Relaxed surfaces of Te2Bi5Ag (R3m)

Miller indices refer to the conventional cell with roughly a = 4.4 Å, c = 45.3 Å. A slab's termination, or an adsorbate's site, needn't be the most stable one. Unless it was free, the lattice is the bulk crystal's, which may come from another functional.

A (0001) slab (1 Ag, 5 Bi and 2 Te atoms), relaxed in r2SCAN+rVV10 with the first 3 atoms held:
8
Lattice="4.4531 0 0 -2.2266 3.8565 0 0 0 27.0848" pbc="T T F"
Ag 0 0 12.143
Bi 2.227 1.286 14.079
Bi 0 2.571 15.782
Te 0 0 7.296
Bi 2.227 1.286 8.937
Te 0 2.571 10.998
Bi 0 0 18.256
Bi 2.227 1.286 19.903
